Relaxed structures from a DFT study of the reaction O-Hf(NEtMe)3* + OH → O-Hf(NEtMe)2(OH)* + NEtMe (ligand's substitution by a radical; following O-H* + Hf(NEtMe)4 → O-Hf(NEtMe)3* + HNEtMe; the grafted Hf is bonded to two O of the surface) on hydroxylated monoclinic HfO2(-111), with 2.3 terminal OH and 2.3 bridging OH per nm²

They can include metastable forms and reference structures, such as a clean host or a free molecule. Learned potentials proposed many of the starting structures, and made any amorphous part.

A slab (C6H28Hf37N2O79), relaxed in r2SCAN+rVV10 with the first 45 atoms held:
152
Lattice="11.8704 0 0 -4.9449 11.0328 0 0 0 30" pbc="T T F"
H 5.751 0.775 6.004
H 0.148 4.439 6
H 6.411 8.122 6.001
O 6.536 0.742 6.556
O 0.933 4.409 6.553
O 7.196 8.091 6.554
H 7.313 2.317 6.789
H 1.708 5.995 6.787
H -3.897 9.674 6.787
O 7.827 3.063 7.194
O 2.221 6.74 7.193
O -3.384 10.418 7.194
O 10.59 0.437 7.717
O 4.985 4.115 7.717
O -0.62 7.793 7.717
O 4.18 0.523 7.891
O -1.425 4.201 7.891
O 4.84 7.878 7.891
O 1.743 1.992 8.309
Hf 9.5 2.307 8.263
O 8.008 5.67 8.308
Hf 3.895 5.984 8.263
O 2.403 9.348 8.307
Hf -1.71 9.662 8.263
Hf 6.26 0.164 8.485
O 8.253 0.694 8.528
Hf 3.756 2.563 8.468
Hf 0.655 3.841 8.484
O 2.648 4.372 8.528
Hf -1.849 6.241 8.467
Hf 6.92 7.519 8.484
O -2.957 8.05 8.527
Hf 4.416 9.918 8.467
Hf 0.508 0.409 8.787
Hf 6.774 4.087 8.787
Hf 1.168 7.764 8.787
O 5.817 2.116 9.188
O 0.213 5.793 9.187
O 6.478 9.47 9.187
O -0.556 2.245 9.378
O 5.71 5.923 9.378
O 0.104 9.6 9.378
O 8.502 3.201 9.728
O 2.897 6.879 9.728
O -2.708 10.556 9.728
O 3.694 2.755 10.43
O -1.909 6.452 10.441
O 4.364 10.118 10.432
O 6.607 0.145 10.786
O 1.004 3.824 10.789
O 7.286 7.507 10.805
O 0.209 0.293 10.94
O 6.472 3.98 10.935
O 0.863 7.66 10.946
Hf 5.491 1.974 11.289
Hf -0.13 5.666 11.319
Hf 6.159 9.329 11.295
Hf -0.267 2.274 11.538
Hf 6 5.961 11.537
O 4.224 0.413 11.632
O -1.384 4.082 11.611
O 4.886 7.772 11.61
Hf 0.389 9.634 11.586
O 9.625 1.676 11.666
Hf 8.511 3.486 11.746
O 4.018 5.365 11.662
Hf 2.902 7.178 11.743
O -1.585 9.033 11.694
Hf -2.689 10.845 11.753
Hf 8.359 0.118 11.974
Hf 2.754 3.806 11.963
Hf -2.817 7.454 12.027
O 2.433 9.158 12.347
O 1.774 1.784 12.355
O 8.036 5.465 12.361
O 7.226 1.944 12.496
O 1.628 5.637 12.503
O -3.964 9.309 12.53
O 4.557 3.022 12.827
O 5.211 10.36 12.841
O -1.065 6.64 12.89
O -0.278 2.532 13.569
O 5.978 6.213 13.568
O 0.364 9.877 13.617
O 8.795 3.481 13.896
O 3.206 7.2 13.901
O 2.42 3.683 14.043
O -2.39 10.888 13.974
O -3.177 7.328 14.14
O 3.094 11.027 14.074
Hf 1.471 1.695 14.497
Hf 7.73 5.344 14.482
Hf 2.11 9.037 14.487
O 6.251 8.75 14.727
O 5.589 1.424 14.761
Hf 7.588 1.926 14.799
Hf 4.496 3.263 14.779
O 0.001 5.038 14.807
Hf 1.985 5.604 14.783
Hf -3.655 9.295 14.772
Hf 5.139 10.568 14.8
O 0.23 0.101 14.99
Hf -1.271 3.433 15.036
O 6.512 3.783 15.006
Hf -1.105 6.82 14.957
Hf 4.991 7.156 15.017
O 0.923 7.43 15.001
Hf -0.604 10.917 15.14
O 9.661 1.559 15.427
O 4.06 5.266 15.405
O -1.516 8.887 15.441
O 3.254 1.786 15.547
O 9.489 5.24 15.535
O 3.927 9.015 15.561
O 0.42 2.686 16.105
O 6.674 6.396 16.098
O 1.174 10.084 16.062
H 0.944 3.444 16.482
H 7.179 7.133 16.498
H 1.665 10.82 16.508
O 7.318 1.376 16.747
O 1.764 4.952 16.722
O -3.8 8.804 16.757
H 2.603 4.866 17.184
O -1.301 10.749 17.188
H 8.128 1.341 17.262
N -0.999 6.975 17.398
H 0.46 8.548 17.383
H 3.383 0.542 17.605
H -0.942 4.87 17.641
H 1.125 6.953 17.629
Hf -2.061 8.839 17.569
H 8.474 5.553 17.678
C 0.268 7.584 17.876
C -1.296 5.758 18.183
C 9.111 5.606 18.558
H -3.707 10.455 18.841
H 0.255 7.731 18.965
H 8.964 4.687 19.132
H -0.693 5.785 19.099
H 8.777 6.443 19.178
N -2.365 9.03 19.586
C -3.289 10.138 19.811
H 3.178 0.645 19.962
H -4.158 9.793 20.395
C 2.279 0.321 20.494
H 1.574 1.154 20.523
H -1.341 7.51 20.591
C -1.903 8.421 20.809
H -1.246 9.076 21.396
H 2.571 0.094 21.52
H -2.746 8.138 21.458

A molecule (C3H8N, net moment 1 μB), relaxed in r2SCAN+rVV10:
12
C3H8N
C -0.692 0.885 -1.456
C -0.488 0.153 -0.142
N 0.896 -0.139 0.101
C 1.085 -0.863 1.322
H -1.747 1.109 -1.618
H -0.336 0.279 -2.289
H -0.134 1.821 -1.459
H -1.07 -0.784 -0.125
H -0.884 0.748 0.698
H 0.607 -1.853 1.264
H 0.62 -0.35 2.177
H 2.145 -1.005 1.526

A slab (C6H28Hf37N2O79), relaxed in r2SCAN+rVV10 with the first 45 atoms held:
152
Lattice="11.8704 0 0 -4.9449 11.0328 0 0 0 27.5" pbc="T T F"
H 5.751 0.775 6.004
H 0.148 4.439 6
H 6.411 8.122 6.001
O 6.536 0.742 6.556
O 0.933 4.409 6.553
O 7.196 8.091 6.554
H 7.313 2.317 6.789
H 1.708 5.995 6.787
H -3.897 9.674 6.787
O 7.827 3.063 7.194
O 2.221 6.74 7.193
O -3.384 10.418 7.194
O 10.59 0.437 7.717
O 4.985 4.115 7.717
O -0.62 7.793 7.717
O 4.18 0.523 7.891
O -1.425 4.201 7.891
O 4.84 7.878 7.891
O 1.743 1.992 8.309
Hf 9.5 2.307 8.263
O 8.008 5.67 8.308
Hf 3.895 5.984 8.263
O 2.403 9.348 8.307
Hf -1.71 9.662 8.263
Hf 6.26 0.164 8.485
O 8.253 0.694 8.528
Hf 3.756 2.563 8.468
Hf 0.655 3.841 8.484
O 2.648 4.372 8.528
Hf -1.849 6.241 8.467
Hf 6.92 7.519 8.484
O -2.957 8.05 8.527
Hf 4.416 9.918 8.467
Hf 0.508 0.409 8.787
Hf 6.774 4.087 8.787
Hf 1.168 7.764 8.787
O 5.817 2.116 9.188
O 0.213 5.793 9.187
O 6.478 9.47 9.187
O -0.556 2.245 9.378
O 5.71 5.923 9.378
O 0.104 9.6 9.378
O 8.502 3.201 9.728
O 2.897 6.879 9.728
O -2.708 10.556 9.728
O 3.698 2.763 10.431
O -1.911 6.452 10.437
O 4.363 10.118 10.433
O 6.608 0.147 10.789
O 1.007 3.823 10.785
O 7.286 7.505 10.802
O 0.208 0.292 10.942
O 6.475 3.981 10.938
O 0.863 7.662 10.947
Hf 5.493 1.974 11.289
Hf -0.124 5.664 11.308
Hf 6.157 9.329 11.293
Hf -0.269 2.275 11.531
Hf 6.001 5.961 11.544
O 4.22 0.415 11.617
O -1.385 4.083 11.602
O 4.888 7.77 11.61
Hf 0.386 9.64 11.6
O 9.623 1.676 11.666
Hf 8.511 3.488 11.747
O 4.023 5.364 11.667
Hf 2.902 7.178 11.744
O -1.586 9.032 11.701
Hf -2.686 10.844 11.755
Hf 8.358 0.119 11.975
Hf 2.756 3.808 11.965
Hf -2.824 7.452 12.02
O 1.777 1.788 12.346
O 2.432 9.159 12.348
O 8.04 5.467 12.369
O 7.224 1.945 12.504
O 1.632 5.636 12.494
O -3.968 9.303 12.531
O 4.561 3.017 12.833
O 5.21 10.353 12.842
O -1.069 6.638 12.865
O -0.282 2.532 13.559
O 5.988 6.215 13.579
O 0.369 9.918 13.627
O 8.799 3.483 13.896
O 3.22 7.196 13.9
O 2.422 3.688 14.047
O -2.391 10.887 13.972
O -3.161 7.327 14.15
O 3.099 11.032 14.075
Hf 1.469 1.693 14.473
Hf 7.743 5.34 14.5
Hf 2.107 9.041 14.481
O 6.259 8.75 14.749
O 5.599 1.428 14.809
Hf 7.593 1.926 14.805
Hf 4.499 3.257 14.782
O 0 5.039 14.771
Hf 1.988 5.609 14.788
Hf -3.648 9.309 14.763
Hf 5.14 10.565 14.801
Hf -1.091 6.815 14.908
O 0.918 7.434 14.932
O 0.227 0.108 14.976
Hf -1.27 3.43 15.032
O 6.516 3.784 15.007
Hf 4.993 7.154 15.025
Hf -0.606 10.924 15.21
O 9.668 1.56 15.429
O 4.057 5.263 15.418
O -1.519 8.919 15.426
O 3.251 1.758 15.504
O 9.502 5.222 15.564
O 3.927 9.015 15.559
O 0.429 2.697 16.097
O 6.681 6.39 16.115
O 1.182 10.065 16.068
H 0.946 3.461 16.47
H 7.187 7.116 16.524
H 1.701 10.791 16.497
O 1.713 5.006 16.73
O 7.35 1.358 16.758
O -3.767 8.906 16.778
O -0.972 7.053 17.105
H 8.179 1.324 17.244
H 2.531 4.947 17.232
H 1.991 0.841 17.394
Hf -2.02 8.784 17.532
N -1.158 10.779 17.541
H -0.925 6.272 17.663
H 3.978 2.463 17.761
C 2.791 0.686 18.119
H 0.487 9.661 18.311
H 5.639 0.36 18.444
C 3.36 2.032 18.55
C -0.051 10.594 18.512
H 2.541 2.723 18.761
H 2.328 0.216 19.004
H 7.305 6.681 19.227
H 3.971 1.948 19.449
N -2.358 8.34 19.509
H 7.584 9.133 19.509
H -0.444 10.558 19.534
H -0.393 7.724 19.927
C -3.683 8.447 20.113
C 7.446 7.116 20.22
C -1.379 7.752 20.401
H -1.626 6.72 20.688
H 6.463 7.257 20.674
H 7.992 6.396 20.832
H -3.596 8.904 21.111
H -1.279 8.332 21.331

A slab (C6H28Hf37N2O79), relaxed in r2SCAN+rVV10 with the first 45 atoms held:
152
Lattice="11.8704 0 0 -4.9449 11.0328 0 0 0 27.5" pbc="T T F"
H 5.751 0.775 6.004
H 0.148 4.439 6
H 6.411 8.122 6.001
O 6.536 0.742 6.556
O 0.933 4.409 6.553
O 7.196 8.091 6.554
H 7.313 2.317 6.789
H 1.708 5.995 6.787
H -3.897 9.674 6.787
O 7.827 3.063 7.194
O 2.221 6.74 7.193
O -3.384 10.418 7.194
O 10.59 0.437 7.717
O 4.985 4.115 7.717
O -0.62 7.793 7.717
O 4.18 0.523 7.891
O -1.425 4.201 7.891
O 4.84 7.878 7.891
O 1.743 1.992 8.309
Hf 9.5 2.307 8.263
O 8.008 5.67 8.308
Hf 3.895 5.984 8.263
O 2.403 9.348 8.307
Hf -1.71 9.662 8.263
Hf 6.26 0.164 8.485
O 8.253 0.694 8.528
Hf 3.756 2.563 8.468
Hf 0.655 3.841 8.484
O 2.648 4.372 8.528
Hf -1.849 6.241 8.467
Hf 6.92 7.519 8.484
O -2.957 8.05 8.527
Hf 4.416 9.918 8.467
Hf 0.508 0.409 8.787
Hf 6.774 4.087 8.787
Hf 1.168 7.764 8.787
O 5.817 2.116 9.188
O 0.213 5.793 9.187
O 6.478 9.47 9.187
O -0.556 2.245 9.378
O 5.71 5.923 9.378
O 0.104 9.6 9.378
O 8.502 3.201 9.728
O 2.897 6.879 9.728
O -2.708 10.556 9.728
O 3.694 2.756 10.43
O -1.909 6.451 10.441
O 4.364 10.118 10.433
O 6.607 0.144 10.786
O 1.004 3.825 10.789
O 7.287 7.508 10.805
O 0.209 0.293 10.94
O 6.472 3.98 10.935
O 0.864 7.66 10.946
Hf 5.492 1.975 11.289
Hf -0.13 5.667 11.32
Hf 6.158 9.329 11.294
Hf -0.268 2.275 11.537
Hf 6.001 5.962 11.537
O 4.223 0.414 11.629
O -1.385 4.082 11.61
O 4.885 7.772 11.607
Hf 0.389 9.635 11.587
O 9.625 1.675 11.666
Hf 8.511 3.486 11.747
O 4.018 5.365 11.663
Hf 2.902 7.178 11.744
O -1.586 9.034 11.695
Hf -2.688 10.848 11.752
Hf 8.358 0.117 11.974
Hf 2.754 3.806 11.963
Hf -2.814 7.451 12.027
O 2.434 9.158 12.348
O 1.772 1.786 12.353
O 8.035 5.465 12.362
O 7.226 1.943 12.496
O 1.629 5.637 12.504
O -3.964 9.309 12.533
O 4.556 3.02 12.827
O 5.212 10.359 12.842
O -1.065 6.639 12.889
O -0.28 2.534 13.569
O 5.978 6.219 13.568
O 0.367 9.883 13.617
O 8.794 3.478 13.896
O 3.207 7.201 13.902
O 2.418 3.683 14.043
O -2.39 10.892 13.969
O -3.173 7.33 14.14
O 3.094 11.026 14.074
Hf 1.47 1.696 14.495
Hf 7.727 5.342 14.485
Hf 2.109 9.038 14.488
O 6.252 8.751 14.731
O 5.589 1.425 14.763
Hf 7.588 1.925 14.799
Hf 4.495 3.262 14.779
O -0.001 5.042 14.811
Hf 1.983 5.605 14.782
Hf -3.654 9.296 14.755
Hf 5.138 10.568 14.801
O 0.232 0.098 14.992
Hf -1.272 3.435 15.037
O 6.51 3.781 15.002
Hf -1.109 6.824 14.967
Hf 4.991 7.155 15.021
O 0.922 7.432 15.001
Hf -0.605 10.918 15.144
O 9.662 1.559 15.427
O 4.06 5.266 15.404
O -1.515 8.907 15.44
O 3.251 1.784 15.548
O 9.483 5.24 15.528
O 3.927 9.016 15.563
O 0.42 2.687 16.102
O 6.672 6.387 16.103
O 1.173 10.08 16.065
H 0.947 3.442 16.481
H 7.187 7.122 16.497
H 1.665 10.815 16.511
O 7.32 1.375 16.747
O 1.77 4.946 16.721
O -3.796 8.76 16.746
H 2.613 4.863 17.176
O -1.275 10.758 17.207
H 8.131 1.341 17.262
H 0.483 8.467 17.348
N -1.037 6.969 17.374
H 3.358 0.544 17.604
Hf -2.081 8.86 17.56
H -0.779 4.908 17.727
H 1.067 6.859 17.715
H -2.432 5.502 17.864
C 0.231 7.543 17.886
C -1.397 5.736 18.111
H 0.179 7.76 18.96
H 6.838 8.558 18.961
H 7.69 7.048 19.297
C -1.233 5.782 19.625
N -2.377 9.105 19.584
H -0.486 10.045 19.705
C 7.297 7.963 19.751
H -0.185 5.781 19.928
H -1.698 4.894 20.058
H -1.715 6.664 20.051
C -1.316 9.74 20.349
H 6.521 7.672 20.461
C -3.475 8.736 20.458
H -3.903 9.638 20.926
H -1.676 10.642 20.866
H -0.909 9.066 21.118
H -3.084 8.128 21.292

A slab (C6H28Hf37N2O79), relaxed in r2SCAN+rVV10 with the first 45 atoms held:
152
Lattice="11.8704 0 0 -4.9449 11.0328 0 0 0 27.5" pbc="T T F"
H 5.751 0.775 6.004
H 0.148 4.439 6
H 6.411 8.122 6.001
O 6.536 0.742 6.556
O 0.933 4.409 6.553
O 7.196 8.091 6.554
H 7.313 2.317 6.789
H 1.708 5.995 6.787
H -3.897 9.674 6.787
O 7.827 3.063 7.194
O 2.221 6.74 7.193
O -3.384 10.418 7.194
O 10.59 0.437 7.717
O 4.985 4.115 7.717
O -0.62 7.793 7.717
O 4.18 0.523 7.891
O -1.425 4.201 7.891
O 4.84 7.878 7.891
O 1.743 1.992 8.309
Hf 9.5 2.307 8.263
O 8.008 5.67 8.308
Hf 3.895 5.984 8.263
O 2.403 9.348 8.307
Hf -1.71 9.662 8.263
Hf 6.26 0.164 8.485
O 8.253 0.694 8.528
Hf 3.756 2.563 8.468
Hf 0.655 3.841 8.484
O 2.648 4.372 8.528
Hf -1.849 6.241 8.467
Hf 6.92 7.519 8.484
O -2.957 8.05 8.527
Hf 4.416 9.918 8.467
Hf 0.508 0.409 8.787
Hf 6.774 4.087 8.787
Hf 1.168 7.764 8.787
O 5.817 2.116 9.188
O 0.213 5.793 9.187
O 6.478 9.47 9.187
O -0.556 2.245 9.378
O 5.71 5.923 9.378
O 0.104 9.6 9.378
O 8.502 3.201 9.728
O 2.897 6.879 9.728
O -2.708 10.556 9.728
O 3.698 2.762 10.43
O -1.911 6.452 10.437
O 4.363 10.118 10.433
O 6.608 0.147 10.789
O 1.007 3.823 10.785
O 7.286 7.505 10.802
O 0.208 0.291 10.942
O 6.475 3.981 10.938
O 0.863 7.662 10.947
Hf 5.493 1.974 11.289
Hf -0.125 5.664 11.308
Hf 6.157 9.329 11.294
Hf -0.269 2.275 11.531
Hf 6.001 5.961 11.543
O 4.22 0.415 11.618
O -1.385 4.083 11.603
O 4.888 7.77 11.61
Hf 0.386 9.64 11.6
O 9.623 1.676 11.666
Hf 8.511 3.488 11.747
O 4.023 5.364 11.667
Hf 2.902 7.178 11.744
O -1.586 9.032 11.701
Hf -2.686 10.843 11.755
Hf 8.358 0.119 11.975
Hf 2.756 3.808 11.964
Hf -2.824 7.452 12.021
O 1.777 1.788 12.345
O 2.432 9.159 12.348
O 8.04 5.467 12.369
O 7.224 1.945 12.503
O 1.632 5.636 12.493
O -3.968 9.303 12.533
O 4.561 3.017 12.832
O 5.21 10.352 12.843
O -1.07 6.638 12.865
O -0.282 2.531 13.559
O 5.988 6.216 13.578
O 0.369 9.917 13.628
O 8.799 3.483 13.896
O 3.22 7.196 13.9
O 2.422 3.688 14.046
O -2.392 10.885 13.972
O 3.099 11.031 14.076
O -3.161 7.327 14.151
Hf 1.469 1.693 14.472
Hf 7.742 5.34 14.5
Hf 2.107 9.041 14.481
O 5.599 1.427 14.809
Hf 7.592 1.926 14.805
Hf 4.499 3.257 14.781
O -0.001 5.039 14.772
Hf 1.987 5.609 14.787
O 6.259 8.75 14.753
Hf -3.648 9.308 14.766
Hf 5.14 10.565 14.801
Hf -1.091 6.816 14.909
O 0.918 7.434 14.933
O 0.228 0.107 14.979
Hf -1.27 3.43 15.031
O 6.516 3.784 15.006
Hf 4.993 7.154 15.024
Hf -0.606 10.923 15.209
O 9.668 1.56 15.429
O 4.057 5.262 15.417
O -1.52 8.921 15.43
O 3.252 1.758 15.5
O 9.502 5.222 15.564
O 3.927 9.015 15.559
O 0.43 2.697 16.096
O 6.68 6.387 16.113
O 1.181 10.065 16.068
H 0.946 3.461 16.469
H 7.186 7.108 16.53
H 1.7 10.79 16.497
O 1.714 5.006 16.73
O 7.35 1.358 16.758
O -3.766 8.9 16.784
O -0.973 7.054 17.105
H 8.179 1.324 17.243
H 2.533 4.946 17.229
H 1.991 0.85 17.376
Hf -2.02 8.784 17.538
N -1.161 10.784 17.537
H -0.922 6.273 17.662
H 3.992 2.463 17.756
C 2.787 0.696 18.105
H 0.488 9.679 18.316
H 5.632 0.381 18.436
C 3.356 2.042 18.536
C -0.053 10.611 18.51
H 2.538 2.739 18.727
H 2.317 0.229 18.988
H 3.951 1.961 19.446
H 7.487 8.612 19.42
N -2.325 8.348 19.525
H -0.446 10.581 19.533
H -0.343 7.713 19.827
C -3.631 8.357 20.173
C -1.279 7.824 20.383
H 7.996 7.342 20.529
H -1.545 6.833 20.782
H -3.527 10.351 21.02
H -1.062 8.472 21.242
C -3.749 9.331 21.343
H 7.109 9.315 21.75
H -3.065 9.076 22.154

A molecule (C3H8N, net moment 1 μB), relaxed in r2SCAN+rVV10:
12
C3H8N
C 0.525 -0.83 1.554
C -0.033 -0.496 0.183
N 0.145 0.888 -0.147
C -0.382 1.204 -1.441
H 0.033 -0.232 2.321
H 1.593 -0.613 1.593
H 0.378 -1.885 1.79
H 0.442 -1.121 -0.592
H -1.106 -0.749 0.13
H -0.237 2.259 -1.669
H -1.457 0.975 -1.498
H 0.1 0.601 -2.225
